Relaxed crystal structures

MnPd2As (I4/mmm), relaxed in r2SCAN:
{"group": "I4/mmm", "cell": {"a": 3.977, "c": 7.67}, "sites": [["Mn", "2a", 0, 0, 0], ["Pd", "4d", 0, 0.5, 0.25], ["As", "2b", 0, 0, 0.5]]}

Mn2NiPdAs2 (P4/nmm), relaxed in r2SCAN:
{"group": "P4/nmm", "origin": 2, "cell": {"a": 3.856, "c": 12.327}, "sites": [["Ni", "2a", 0.75, 0.25, 0], ["Pd", "2b", 0.75, 0.25, 0.5], ["Mn", "2c", 0.25, 0.25, 0.1472], ["As", "2c", 0.25, 0.25, 0.8798], ["Mn", "2c", 0.25, 0.25, 0.6682], ["As", "2c", 0.25, 0.25, 0.3509]]}

LaMnAsH (P4/nmm), relaxed in r2SCAN:
{"group": "P4/nmm", "origin": 2, "cell": {"a": 4.068, "c": 8.653}, "sites": [["La", "2c", 0.25, 0.25, 0.1659], ["Mn", "2b", 0.75, 0.25, 0.5], ["As", "2c", 0.25, 0.25, 0.6938], ["H", "2a", 0.75, 0.25, 0]]}
